Relaxed structures from a DFT study of interstitial O in a stack of monoclinic HfO2(001) between TaN(001) electrodes

They can include metastable forms and reference structures, such as a clean host or a free molecule. Learned potentials proposed many of the starting structures, and made any amorphous part.

A periodic cell (Hf60N65O121Ta65), relaxed in r2SCAN:
311
Lattice="11.465 0 0 0.1213 11.555 0 -0.4724 -0.1275 27.6599" pbc="T T T"
Ta 8.799 2.339 0.048
N 3.854 3.558 0.01
Ta 7.629 6.783 0.046
N 7.369 9.015 0.008
Ta 2.661 10.207 0.028
Ta 6.736 11.214 0.001
Ta 11.356 0.112 0.064
Ta 1.746 3.253 0.092
Ta 5.968 3.807 0.106
Ta 10.242 4.696 0.136
N 0.959 5.239 0.147
Ta 0.97 7.441 0.133
Ta 9.7 9.323 0.108
N 9.272 11.527 0.103
N 8.1 4.435 0.17
Ta 3.163 5.76 0.223
N 3.097 7.953 0.234
Ta 6.194 1.687 1.98
Ta 5.809 6.426 2.03
Ta 9.949 7.346 2.035
Ta 0.302 9.751 2.028
N 11.397 0.502 2.133
Ta 2.155 0.697 2.144
Ta 10.693 2.681 2.058
Ta 4.619 10.745 2.054
N 6.923 11.115 2.143
Ta 9.234 0.083 2.235
N 8.393 2.058 2.185
N 1.464 3.032 2.195
Ta 3.603 3.729 2.201
N 5.993 3.997 2.223
N 10.351 4.986 2.219
N 7.96 6.614 2.168
N 5.159 8.545 2.168
Ta 7.409 8.838 2.2
N 2.491 9.982 2.175
N 4.104 1.474 2.303
Ta 8.214 4.213 2.34
Ta 1.15 5.3 2.3
N 3.889 5.839 2.25
N 0.595 7.559 2.3
Ta 2.766 7.693 2.272
N 9.526 9.519 2.312
N 0.458 9.75 4.246
N 4.661 10.506 4.236
Ta 11.124 0.429 4.317
N 1.933 1.005 4.321
N 6.344 1.817 4.285
N 10.914 2.603 4.314
N 3.929 3.545 4.33
Ta 6.204 3.946 4.347
Ta 10.123 4.549 4.29
N 8.066 5.018 4.293
N 0.652 5.177 4.34
N 5.608 6.247 4.349
Ta 7.79 7.028 4.301
N 9.996 7.338 4.309
N 7.476 9.26 4.266
Ta 2.562 10.376 4.311
N 8.799 0.058 4.433
Ta 8.558 2.197 4.399
Ta 1.714 3.287 4.352
Ta 3.37 5.801 4.377
N 3.018 8.053 4.393
Ta 5.368 8.415 4.359
Ta 9.752 9.615 4.422
Ta 6.698 11.228 4.439
Ta 4.218 1.203 4.5
Ta 0.771 7.342 4.462
Ta 8.17 4.311 6.285
N 10.35 4.715 6.402
Ta 1.045 5.206 6.431
N 8.015 6.689 6.434
Ta 7.272 8.811 6.353
Ta 0.193 10.059 6.442
N 2.485 10.125 6.446
N 0.04 0.687 6.471
Ta 2.255 0.818 6.509
Ta 10.55 2.55 6.534
N 1.458 3.043 6.483
Ta 3.59 3.872 6.472
N 5.979 4.05 6.515
N 3.799 6.014 6.532
Ta 10.14 6.926 6.501
Ta 2.701 7.817 6.498
N 0.571 8.009 6.487
N 5.015 8.485 6.499
N 9.506 9.332 6.531
Ta 4.702 10.648 6.486
N 7.058 11.02 6.541
Ta 9.05 0.046 6.649
Ta 6.269 1.6 6.577
N 4.149 1.87 6.576
N 8.353 2.207 6.634
Ta 5.819 6.354 6.627
N 8.152 4.451 8.497
Ta 10.196 4.966 8.518
Ta 3.029 5.848 8.531
Ta 0.616 7.231 8.487
Ta 11.156 0.524 8.573
Ta 4.319 0.915 8.567
Ta 1.909 3.203 8.58
N 3.868 3.824 8.608
Ta 6.041 4.228 8.635
Ta 7.723 6.622 8.624
Ta 5.439 8.373 8.574
N 7.412 8.86 8.566
Ta 9.602 9.487 8.615
N 0.137 9.8 8.618
Ta 2.111 10.385 8.553
N 4.775 10.387 8.588
Ta 6.963 11.108 8.649
N 2.056 1.024 8.667
Ta 8.478 1.963 8.74
N 0.951 5.087 8.748
N 9.902 7.158 8.661
N 2.655 8.13 8.718
N 10.517 2.746 8.773
N 6.293 1.777 8.854
N 5.46 6.232 8.931
N 9.017 -0.026 8.997
O 0.001 1.285 10.647
O 10.082 5.044 10.56
O 0.441 7.41 10.561
O 5.143 8.248 10.618
O 1.74 10.199 10.634
O 4.194 0.08 10.678
O 2.368 3.084 10.667
O 6.345 4.207 10.733
O 3.142 6.167 10.698
O 9.475 8.923 10.652
O 6.881 10.688 10.667
Hf 2.284 8.162 10.785
O 7.732 6.69 10.851
Hf 10.515 3.102 11.039
Hf 5.767 6.212 11.138
Hf 9.926 6.944 11.382
Hf 3.408 1.621 11.553
Hf 5.097 10.021 11.621
Hf 7.177 2.576 11.695
Hf 8.43 10.109 11.841
Hf 2.512 4.689 11.945
Hf 0.549 11.352 11.884
O 5.221 2.161 12.184
O 0.524 4.328 12.227
O 9.993 11.247 12.209
O 3.351 9.035 12.303
O 9.167 2.756 12.601
O 2.186 0.508 12.746
O 4.488 5.019 12.7
O 11.253 7.357 12.945
O 7.555 0.62 13.006
O 6.708 9.659 12.953
O 9.691 5.446 13.097
O 5.671 7.182 13.061
O 2.982 2.966 13.21
O 8.98 8.447 13.19
O 0.856 9.82 13.219
O -0.058 1.25 13.531
O 6.904 3.646 13.452
O 2.21 5.972 13.537
O 4.615 10.911 13.461
Hf 0.144 5.546 13.939
Hf 9.416 0.934 13.954
Hf 4.915 3.283 14.01
Hf 2.739 10.112 14.006
Hf 7.207 7.91 14.129
Hf 8.621 4.288 14.344
Hf 4.066 6.517 14.32
Hf 10.942 8.799 14.353
Hf 6.378 11.264 14.445
Hf 1.618 1.919 14.455
O 9.944 10.632 14.743
O 0.762 3.733 14.845
O 7.704 6.078 14.808
O 3.24 8.354 14.83
O 5.431 1.532 14.891
O 9.482 2.558 15.333
O 4.963 4.888 15.349
O 2.57 0.235 15.386
O 0.365 7.153 15.426
O 7.244 9.527 15.432
O 7.947 0.504 15.667
O 3.404 2.808 15.743
O 10.259 5.093 15.661
O 5.728 7.44 15.707
O 1.185 9.681 15.683
O 9.775 8.48 16.124
O 7.499 3.915 16.201
O 2.998 6.203 16.181
O 5.258 10.859 16.201
O 0.629 1.607 16.274
Hf 11.179 3.422 16.622
Hf 6.608 5.723 16.628
Hf 2.06 8.002 16.593
Hf 8.966 10.355 16.595
Hf 4.275 1.139 16.663
Hf 7.996 2.14 17.036
Hf 10.341 6.723 17.015
Hf 1.257 11.324 17.023
Hf 3.438 4.444 17.061
Hf 5.788 9.07 17.053
O 8.332 6.399 17.43
O 3.79 8.718 17.444
O 10.703 11.09 17.354
O 6.016 1.748 17.523
O 1.45 4.086 17.48
O 3.001 0.091 18.008
O 9.894 2.384 18.012
O 5.34 4.707 18.026
O 0.771 7.005 17.987
O 7.678 9.333 17.976
O 1.511 9.467 18.238
O 8.311 0.249 18.262
O 10.634 4.839 18.282
O 6.082 7.165 18.339
O 3.764 2.563 18.381
O 0.759 0.799 18.931
O 7.645 3.172 18.892
O 3.076 5.488 18.873
O 9.973 7.69 18.854
O 5.416 10.143 18.859
Hf 10.218 0.504 19.223
Hf 7.976 7.424 19.25
Hf 3.409 9.775 19.202
Hf 5.647 2.845 19.33
Hf 1.059 5.166 19.273
Hf 0.253 8.433 19.603
Hf 7.15 10.83 19.614
Hf 2.464 1.591 19.723
Hf 9.4 3.824 19.677
Hf 4.812 6.122 19.707
O 10.584 10.131 19.832
O 8.465 5.62 20.1
O 3.966 7.971 20.078
O 6.214 1.118 20.225
O 1.573 3.421 20.196
O 7.991 9.125 20.508
O 1.173 6.793 20.56
O 3.517 11.447 20.6
O 10.288 2.145 20.666
O 5.711 4.462 20.683
O 1.951 9.365 20.756
O 8.715 0.111 20.864
O 10.982 4.732 20.902
O 6.527 6.994 21.017
O 4.199 2.45 21.078
O 3.64 5.765 21.512
O 10.689 8.119 21.517
O 6.106 10.545 21.486
O 1.507 1.32 21.555
O 8.268 3.439 21.622
Hf 9.709 9.861 21.749
Hf 2.753 7.618 21.78
Hf 0.433 3.064 21.936
Hf 7.401 5.25 21.909
Hf 5.119 0.812 22.036
O 0.039 10.858 22.13
Hf 2.127 10.982 22.125
Hf 6.452 8.738 22.165
Hf 8.719 1.577 22.272
Hf 10.848 6.28 22.435
Hf 4.218 4.123 22.502
O 4.519 8.174 22.754
O 8.905 6.007 22.97
O 8.311 8.903 22.991
O 6.838 1.358 23.095
O 2.263 3.41 23.074
O 1.504 6.695 23.212
O 3.996 11.181 23.199
O 5.925 5.043 23.297
O 2.279 9.12 23.252
O 10.448 2.013 23.358
O 0.005 4.507 23.38
O 9.173 11.294 23.436
O 4.546 2.219 23.736
O 1.578 0.435 24.047
Hf -0.389 -0.059 24.075
O 6.153 9.464 24.089
O 10.816 7.091 24.314
O 3.591 5.07 24.374
Hf 4.1 9.388 24.406
O -0.308 9.629 24.479
Hf 1.597 5.024 24.569
Hf 2.726 1.88 24.712
Hf 1.058 8.273 24.722
Hf 7.962 10.112 24.654
Hf 6.132 1.843 25.221
Hf 5.317 5.792 25.329
Hf 10.202 2.742 25.524
O 1.236 3.126 25.529
Hf 9.225 6.701 25.452
O 8.227 2.244 25.557
O 7.226 6.422 25.562
O 4.58 7.774 25.557
O 6.772 11.403 25.628
O 5.736 3.792 25.72
O 9.856 4.744 25.676
O 8.92 8.815 25.72
O 2.42 9.54 25.674
O 10.653 0.673 25.811
O 1.48 6.564 25.905
N 0.005 9.401 27.403
N 6.098 1.655 27.466
N 5.024 5.864 27.506
N 9.484 6.857 27.549
N 4.312 10.423 27.493
N 1.565 0.755 27.623
Ta 3.811 1.188 27.602
N 10.557 2.515 27.582
Ta 4.839 8.108 27.656

A periodic cell (Hf60N65O121Ta65), relaxed in r2SCAN:
311
Lattice="11.465 0 0 0.1213 11.555 0 -0.4724 -0.1275 27.6599" pbc="T T T"
Ta 8.799 2.338 0.04
Ta 7.633 6.768 0.041
N 7.37 8.998 0.007
Ta 2.683 10.198 0.032
Ta 11.347 0.098 0.068
Ta 1.753 3.236 0.083
Ta 5.96 3.801 0.095
Ta 10.253 4.696 0.131
N 0.962 5.232 0.146
Ta 0.964 7.448 0.135
Ta 9.69 9.301 0.104
N 9.251 11.509 0.085
N 8.105 4.432 0.158
Ta 3.156 5.761 0.221
N 3.098 7.954 0.235
Ta 6.192 1.671 1.968
Ta 10.697 2.674 2.048
Ta 5.811 6.414 2.025
Ta 9.957 7.331 2.031
Ta 0.297 9.746 2.036
Ta 4.612 10.729 2.041
Ta 2.146 0.688 2.13
N 6.909 11.096 2.13
Ta 9.248 0.07 2.199
N 11.394 0.499 2.152
N 8.395 2.045 2.164
N 1.471 3.027 2.187
Ta 3.61 3.722 2.189
N 6.001 3.987 2.209
N 10.36 4.982 2.214
N 3.891 5.832 2.246
N 7.966 6.605 2.16
N 5.157 8.534 2.166
Ta 7.405 8.823 2.197
N 2.483 9.976 2.188
N 4.1 1.457 2.287
Ta 8.223 4.204 2.325
Ta 1.156 5.293 2.297
N 0.599 7.553 2.304
Ta 2.767 7.689 2.272
N 9.521 9.505 2.302
N 4.657 10.496 4.23
Ta 11.129 0.428 4.346
N 1.946 0.993 4.305
N 6.353 1.804 4.253
N 10.939 2.595 4.286
Ta 1.723 3.277 4.35
N 3.938 3.538 4.321
Ta 6.21 3.933 4.337
Ta 10.133 4.536 4.289
N 8.075 5.002 4.273
N 0.663 5.167 4.341
N 5.611 6.227 4.346
Ta 7.791 7.009 4.292
N 9.994 7.319 4.303
N 7.469 9.239 4.264
N 0.449 9.752 4.263
Ta 2.561 10.364 4.329
N 8.777 0.036 4.363
Ta 8.565 2.182 4.378
Ta 3.372 5.792 4.375
N 3.012 8.041 4.4
Ta 5.365 8.397 4.358
Ta 9.746 9.597 4.41
Ta 6.697 11.211 4.42
Ta 4.22 1.199 4.482
Ta 0.77 7.331 4.468
Ta 8.178 4.318 6.272
Ta 7.275 8.773 6.349
N 10.365 4.657 6.41
Ta 1.044 5.205 6.434
N 8.02 6.655 6.432
N 0.186 0.679 6.455
Ta 2.306 0.814 6.489
Ta 6.263 1.58 6.529
Ta 10.572 2.479 6.487
N 1.47 3.047 6.478
Ta 3.595 3.871 6.47
N 5.994 4.037 6.504
N 3.801 6.006 6.534
Ta 10.139 6.902 6.508
Ta 2.702 7.808 6.512
N 0.573 7.991 6.494
N 5.01 8.457 6.501
N 9.499 9.268 6.513
Ta 0.165 10.054 6.456
N 2.479 10.123 6.465
Ta 4.734 10.623 6.485
N 7.041 10.98 6.518
Ta 9.008 -0.019 6.566
N 4.176 1.879 6.566
N 8.35 2.185 6.558
Ta 5.822 6.334 6.629
Ta 11.168 0.515 8.522
Ta 4.328 0.916 8.543
N 8.164 4.412 8.491
Ta 10.217 4.946 8.517
Ta 3.029 5.839 8.535
Ta 0.605 7.232 8.509
Ta 8.521 1.923 8.607
Ta 1.898 3.198 8.572
N 3.871 3.807 8.602
Ta 6.051 4.209 8.631
Ta 7.723 6.602 8.636
Ta 5.439 8.364 8.578
N 7.412 8.84 8.566
Ta 9.613 9.434 8.592
N 0.142 9.758 8.62
Ta 2.113 10.371 8.564
N 4.765 10.379 8.601
Ta 6.945 11.101 8.62
N 2.084 1.007 8.659
N 10.589 2.709 8.685
N 9.901 7.133 8.669
N 2.649 8.119 8.742
N 6.318 1.762 8.757
N 0.955 5.087 8.763
N 5.456 6.223 8.93
N 9.133 11.468 8.896
O 8.627 2.337 10.578
O 10.068 5.003 10.575
O 5.169 8.261 10.623
O 1.728 10.198 10.637
O 4.228 0.124 10.68
O 0.015 1.311 10.664
O 2.387 3.079 10.669
O 6.309 4.185 10.746
O 3.157 6.161 10.706
O 0.438 7.384 10.654
O 9.497 8.919 10.654
O 6.916 10.727 10.657
Hf 2.277 8.155 10.812
O 7.709 6.678 10.85
Hf 10.501 3.108 11.131
Hf 5.762 6.202 11.124
Hf 9.947 6.938 11.447
Hf 3.381 1.613 11.584
Hf 5.117 10.041 11.606
Hf 8.45 10.103 11.816
Hf 7.136 2.633 11.886
Hf 2.497 4.69 11.946
Hf 0.512 11.345 11.872
O 5.178 2.185 12.246
O 9.946 11.31 12.188
O 0.507 4.285 12.251
O 3.366 9.058 12.292
O 2.157 0.477 12.748
O 4.443 5.01 12.745
O 9.232 2.882 12.855
O 6.738 9.675 12.941
O 7.522 0.721 13.05
O 9.716 5.556 13.136
O 5.669 7.174 13.063
O 2.935 2.96 13.229
O 9.029 8.403 13.168
O 0.824 9.736 13.169
O 2.175 6.026 13.493
O 4.62 10.913 13.457
O -0.07 1.204 13.571
O 6.864 3.71 13.561
Hf 0.141 5.566 13.943
Hf 9.393 0.96 14.005
Hf 2.718 10.12 13.989
Hf 4.847 3.294 14.071
Hf 7.204 7.909 14.122
Hf 4.054 6.528 14.319
Hf 10.895 8.774 14.304
Hf 8.654 4.305 14.414
Hf 1.589 1.917 14.476
Hf 6.371 11.276 14.456
O 9.871 10.612 14.703
O 7.718 6.105 14.833
O 3.243 8.368 14.815
O 5.415 1.538 14.912
O 0.747 3.731 14.868
O 0.345 7.176 15.338
O 2.575 0.248 15.385
O 9.486 2.546 15.438
O 4.949 4.91 15.384
O 7.231 9.524 15.427
O 7.934 0.511 15.689
O 10.265 5.097 15.68
O 5.719 7.447 15.7
O 1.204 9.706 15.664
O 3.403 2.828 15.754
O 9.767 8.48 16.12
O 7.513 3.936 16.237
O 2.96 6.208 16.158
O 5.259 10.869 16.21
O 0.64 1.615 16.308
Hf 6.603 5.737 16.64
Hf 2.057 8.025 16.573
Hf 8.965 10.353 16.592
Hf 4.272 1.147 16.676
Hf 11.18 3.423 16.655
Hf 10.326 6.738 17.012
Hf 1.26 11.322 17.025
Hf 8.003 2.144 17.073
Hf 3.435 4.469 17.075
Hf 5.786 9.075 17.051
O 10.699 11.099 17.342
O 8.332 6.402 17.447
O 3.783 8.719 17.438
O 6.012 1.76 17.535
O 1.456 4.094 17.494
O 0.758 7.018 17.949
O 3.001 0.094 18.013
O 5.338 4.718 18.041
O 7.675 9.339 17.972
O 9.902 2.389 18.061
O 1.508 9.473 18.231
O 8.312 0.255 18.272
O 10.632 4.846 18.294
O 6.082 7.174 18.34
O 3.758 2.573 18.385
O 0.76 0.79 18.946
O 7.643 3.178 18.917
O 3.073 5.514 18.871
O 9.97 7.695 18.854
O 5.414 10.144 18.86
Hf 10.22 0.509 19.234
Hf 3.408 9.779 19.202
Hf 5.641 2.852 19.34
Hf 1.057 5.173 19.276
Hf 7.975 7.429 19.259
Hf 0.251 8.44 19.594
Hf 7.148 10.834 19.617
Hf 2.462 1.596 19.728
Hf 9.403 3.828 19.699
Hf 4.814 6.131 19.717
O 10.581 10.132 19.83
O 8.47 5.631 20.116
O 3.97 7.981 20.081
O 6.208 1.12 20.227
O 1.57 3.428 20.197
O 1.18 6.808 20.539
O 7.99 9.13 20.508
O 3.518 11.451 20.602
O 10.29 2.146 20.688
O 5.71 4.468 20.694
O 1.949 9.372 20.752
O 8.715 0.114 20.869
O 10.988 4.74 20.91
O 6.525 6.998 21.019
O 4.196 2.456 21.077
O 3.636 5.77 21.511
O 10.689 8.119 21.514
O 6.105 10.549 21.488
O 1.513 1.328 21.562
O 8.275 3.447 21.64
Hf 2.75 7.625 21.777
Hf 9.711 9.863 21.751
Hf 0.436 3.069 21.945
Hf 7.399 5.254 21.919
Hf 5.116 0.816 22.037
O 0.039 10.864 22.128
Hf 2.128 10.986 22.126
Hf 6.449 8.743 22.168
Hf 8.724 1.578 22.282
Hf 10.839 6.284 22.442
Hf 4.213 4.128 22.505
O 4.516 8.178 22.753
O 8.898 6.014 22.989
O 8.313 8.907 22.988
O 6.836 1.362 23.091
O 2.259 3.42 23.072
O 1.5 6.697 23.205
O 2.278 9.123 23.249
O 3.998 11.181 23.2
O 5.919 5.05 23.3
O 10.457 2.011 23.365
O -0.003 4.51 23.385
O 9.175 11.296 23.439
O 4.541 2.222 23.733
Hf -0.384 -0.06 24.079
O 1.581 0.433 24.051
O 6.156 9.456 24.092
O 10.818 7.09 24.318
O 3.586 5.073 24.375
Hf 4.1 9.39 24.408
O -0.311 9.625 24.473
Hf 1.592 5.026 24.571
Hf 2.727 1.879 24.718
Hf 1.06 8.275 24.72
Hf 7.964 10.111 24.655
Hf 6.133 1.844 25.213
Hf 5.314 5.793 25.328
Hf 9.22 6.694 25.443
O 8.23 2.245 25.546
Hf 10.207 2.738 25.518
O 1.23 3.126 25.523
O 7.223 6.417 25.557
O 4.578 7.774 25.556
O 6.765 11.403 25.613
O 5.736 3.792 25.712
O 9.858 4.74 25.671
O 8.918 8.806 25.715
O 2.42 9.539 25.671
O 10.647 0.665 25.813
O 1.477 6.568 25.906
N 0.009 9.401 27.412
N 6.099 1.651 27.453
N 5.023 5.86 27.502
N 9.489 6.851 27.541
N 4.323 10.425 27.475
N 1.559 0.758 27.615
Ta 3.809 1.187 27.591
N 10.555 2.514 27.573
N 3.383 3.433 27.657
Ta 4.84 8.098 27.654
Ta 6.271 11.082 27.651

A periodic cell (Hf60N65O121Ta65), relaxed in r2SCAN:
311
Lattice="11.465 0 0 0.1213 11.555 0 -0.4724 -0.1275 27.6599" pbc="T T T"
Ta 8.8 2.319 0.049
N 3.867 3.547 0
Ta 5.332 8.211 -0.001
N 7.389 8.969 0.025
Ta 2.703 10.17 0.042
Ta 6.757 11.198 0.003
Ta 11.342 0.078 0.088
Ta 1.768 3.198 0.089
Ta 5.96 3.792 0.102
Ta 10.265 4.671 0.135
Ta 7.643 6.739 0.05
Ta 0.939 7.436 0.127
Ta 9.685 9.274 0.113
N 9.24 11.483 0.101
N 8.115 4.412 0.171
N 0.963 5.205 0.15
Ta 3.138 5.746 0.22
N 3.093 7.938 0.24
Ta 6.2 1.638 1.971
Ta 5.826 6.385 2.031
Ta 9.982 7.304 2.03
Ta 0.307 9.736 2.044
Ta 4.614 10.699 2.032
Ta 2.154 0.664 2.142
Ta 10.701 2.64 2.062
N 6.915 11.067 2.148
Ta 9.248 0.023 2.208
N 11.395 0.478 2.183
N 8.403 2.008 2.179
N 1.475 2.998 2.196
Ta 3.616 3.689 2.191
N 6.013 3.951 2.214
N 10.368 4.947 2.224
N 3.904 5.798 2.23
N 7.984 6.592 2.173
N 5.156 8.505 2.155
Ta 7.393 8.801 2.22
N 2.486 9.955 2.206
N 4.111 1.423 2.295
Ta 8.236 4.171 2.339
Ta 1.164 5.256 2.302
N 0.616 7.533 2.298
Ta 2.77 7.649 2.277
N 9.529 9.462 2.316
N 4.667 10.468 4.225
N 1.963 0.954 4.31
N 6.365 1.767 4.285
N 10.944 2.549 4.316
N 3.951 3.496 4.317
Ta 6.225 3.896 4.34
Ta 10.147 4.491 4.299
N 8.091 4.967 4.286
N 0.673 5.126 4.345
N 5.625 6.195 4.331
Ta 7.81 6.977 4.308
N 10.015 7.268 4.329
Ta 5.378 8.373 4.334
N 7.486 9.208 4.287
N 0.459 9.715 4.275
N 8.789 -0.002 4.395
Ta 11.141 0.381 4.383
Ta 8.568 2.141 4.383
Ta 1.732 3.234 4.361
Ta 3.391 5.747 4.363
N 3.054 8.011 4.355
Ta 9.753 9.559 4.426
Ta 2.568 10.326 4.36
Ta 6.703 11.178 4.445
Ta 4.241 1.161 4.497
Ta 0.764 7.291 4.466
Ta 8.199 4.262 6.273
N 10.38 4.604 6.413
Ta 1.062 5.156 6.439
N 8.037 6.62 6.44
Ta 2.711 7.746 6.45
Ta 7.295 8.739 6.363
N 0.234 0.611 6.471
Ta 2.332 0.755 6.496
Ta 10.587 2.399 6.525
N 1.499 2.987 6.495
Ta 3.617 3.822 6.454
N 6.011 4.003 6.498
N 3.817 5.962 6.521
Ta 10.15 6.878 6.546
N 0.597 7.943 6.497
N 5.028 8.427 6.469
N 9.515 9.231 6.544
Ta 0.181 9.997 6.469
N 2.498 10.066 6.502
Ta 4.761 10.578 6.49
N 7.046 10.946 6.535
Ta 6.291 1.562 6.585
N 4.196 1.831 6.578
N 8.371 2.156 6.615
Ta 5.84 6.317 6.598
Ta 9.133 11.518 6.601
Ta 11.189 0.425 8.524
N 8.169 4.395 8.484
Ta 10.214 4.915 8.495
Ta 3.09 5.798 8.532
Ta 0.734 7.187 8.51
Ta 4.307 0.863 8.575
Ta 1.937 3.167 8.574
N 3.907 3.726 8.601
Ta 6.048 4.161 8.611
Ta 7.738 6.571 8.61
N 2.742 8.011 8.603
Ta 5.407 8.31 8.566
N 7.408 8.813 8.564
Ta 9.63 9.451 8.623
N 0.176 9.685 8.631
Ta 2.165 10.154 8.589
N 4.752 10.321 8.619
Ta 6.893 11.057 8.642
N 2.08 0.869 8.655
Ta 8.479 1.883 8.707
N 10.558 2.654 8.713
N 0.996 5.023 8.752
N 9.927 7.077 8.782
N 6.311 1.749 8.879
N 5.511 6.187 8.873
N 9.1 11.448 8.944
O 0.489 7.201 10.531
O 0.028 1.196 10.61
O 10.077 4.898 10.561
O 3.437 5.954 10.604
O 5.306 8.222 10.623
O 4.105 0.047 10.684
O 2.359 3.055 10.678
O 6.321 4.203 10.738
O 9.464 8.929 10.691
O 6.857 10.726 10.674
O 7.748 6.628 10.817
O 1.482 10.017 10.777
Hf 10.391 2.946 10.897
Hf 5.641 6.198 11.107
Hf 9.855 6.846 11.16
Hf 3.408 1.615 11.582
Hf 5.058 9.977 11.57
Hf 7.144 2.608 11.688
Hf 1.548 8.245 11.838
Hf 8.398 10.135 11.841
Hf 2.544 4.71 11.888
Hf 0.512 11.396 11.939
O 5.206 2.178 12.212
O 0.594 4.488 12.263
O 9.989 11.233 12.286
O 3.361 9.061 12.356
O 9.13 2.791 12.594
O 2.162 0.516 12.79
O 4.425 5.052 12.807
O 11.239 7.54 12.81
O 6.664 9.668 12.941
O 7.556 0.627 13.021
O 9.713 5.559 13.09
O 5.663 7.193 13.055
O 2.968 3.003 13.214
O 2.192 6.426 13.209
O 8.961 8.606 13.342
O 0.932 9.723 13.253
O 4.628 10.996 13.428
O -0.078 1.329 13.53
O 6.886 3.685 13.456
Hf 0.136 5.628 13.871
Hf 9.389 1.009 13.976
Hf 4.899 3.333 14.044
Hf 7.172 7.968 14.143
Hf 2.829 10.243 14.088
Hf 8.612 4.356 14.322
Hf 4.07 6.612 14.302
Hf 10.804 8.891 14.394
Hf 6.367 11.311 14.44
Hf 1.592 2.011 14.459
O 0.786 3.859 14.842
O 7.696 6.134 14.8
O 10.014 10.754 14.829
O 5.43 1.577 14.912
O 3.282 8.463 14.873
O 9.477 2.636 15.325
O 2.577 0.357 15.407
O 4.953 4.967 15.37
O 0.312 7.265 15.357
O 7.226 9.601 15.448
O 10.249 5.163 15.642
O 7.94 0.573 15.675
O 3.413 2.884 15.745
O 5.711 7.5 15.702
O 1.22 9.797 15.708
O 2.893 6.233 16.065
O 7.494 3.976 16.188
O 9.754 8.566 16.171
O 5.194 10.893 16.18
O 0.606 1.692 16.267
Hf 11.164 3.509 16.621
Hf 6.598 5.775 16.63
Hf 2.041 8.085 16.58
Hf 8.945 10.448 16.64
Hf 4.267 1.205 16.677
Hf 7.988 2.213 17.047
Hf 3.425 4.528 17.044
Hf 10.327 6.777 17.01
Hf 1.241 11.413 17.048
Hf 5.769 9.131 17.064
O 8.325 6.455 17.426
O 10.696 11.157 17.389
O 6.016 1.794 17.53
O 1.444 4.138 17.48
O 3.775 8.729 17.47
O 2.992 0.149 18.02
O 9.888 2.452 18.013
O 5.327 4.766 18.02
O 0.755 7.066 17.952
O 7.66 9.399 17.986
O 1.501 9.528 18.246
O 8.302 0.312 18.277
O 10.626 4.904 18.272
O 6.079 7.219 18.337
O 3.757 2.622 18.379
O 3.065 5.582 18.835
O 0.751 0.866 18.947
O 7.633 3.233 18.888
O 9.965 7.731 18.857
O 5.399 10.208 18.852
Hf 3.394 9.816 19.215
Hf 10.212 0.554 19.25
Hf 5.637 2.892 19.336
Hf 1.056 5.214 19.269
Hf 7.971 7.467 19.259
Hf 0.244 8.481 19.602
Hf 7.137 10.877 19.63
Hf 2.47 1.641 19.738
Hf 9.395 3.872 19.684
Hf 4.806 6.175 19.71
O 10.572 10.176 19.837
O 8.459 5.665 20.102
O 3.977 8.028 20.097
O 6.203 1.165 20.23
O 1.579 3.476 20.196
O 1.177 6.843 20.537
O 7.983 9.166 20.51
O 3.392 -0.069 20.61
O 10.282 2.192 20.673
O 5.703 4.507 20.673
O 1.944 9.403 20.761
O 8.707 0.153 20.875
O 10.98 4.776 20.89
O 6.521 7.03 21.017
O 4.188 2.489 21.076
O 3.629 5.798 21.499
O 10.686 8.153 21.513
O 6.097 10.582 21.489
O 1.507 1.361 21.561
O 8.26 3.473 21.617
Hf 2.745 7.655 21.787
Hf 9.704 9.894 21.759
Hf 0.432 3.103 21.938
Hf 7.386 5.28 21.912
Hf 5.106 0.848 22.046
O 0.035 10.898 22.122
Hf 2.124 11.016 22.136
Hf 6.44 8.772 22.172
Hf 8.713 1.612 22.29
Hf 10.832 6.312 22.438
Hf 4.196 4.157 22.509
O 4.511 8.2 22.763
O 8.893 6.029 22.972
O 8.308 8.925 22.985
O 6.831 1.39 23.095
O 2.251 3.448 23.067
O 1.499 6.721 23.209
O 3.998 11.201 23.206
O 5.912 5.062 23.294
O 2.274 9.15 23.255
O 10.451 2.032 23.364
O -0.006 4.539 23.367
O 9.165 11.317 23.439
O 4.533 2.239 23.734
Hf -0.392 -0.04 24.078
O 1.575 0.448 24.054
O 6.158 9.47 24.097
O 10.807 7.101 24.313
O 3.58 5.09 24.379
Hf 4.099 9.405 24.424
O 11.139 9.637 24.445
Hf 1.582 5.033 24.572
Hf 2.731 1.883 24.734
Hf 1.046 8.289 24.72
Hf 7.973 10.112 24.664
Hf 6.134 1.841 25.222
Hf 5.315 5.793 25.341
Hf 10.207 2.721 25.548
O 1.225 3.128 25.521
Hf 9.226 6.678 25.455
O 8.228 2.23 25.558
O 7.229 6.399 25.563
O 4.587 7.78 25.56
O 6.773 11.401 25.618
O 5.738 3.788 25.715
O 9.867 4.726 25.671
O 8.915 8.793 25.722
O 2.413 9.532 25.675
O 10.637 0.641 25.825
O 1.45 6.571 25.907
N 0.01 9.386 27.415
N 6.1 1.643 27.461
N 5.025 5.85 27.506
N 9.499 6.828 27.547
N 4.336 10.4 27.461
N 1.556 0.746 27.63
Ta 3.808 1.161 27.589
N 10.562 2.478 27.598
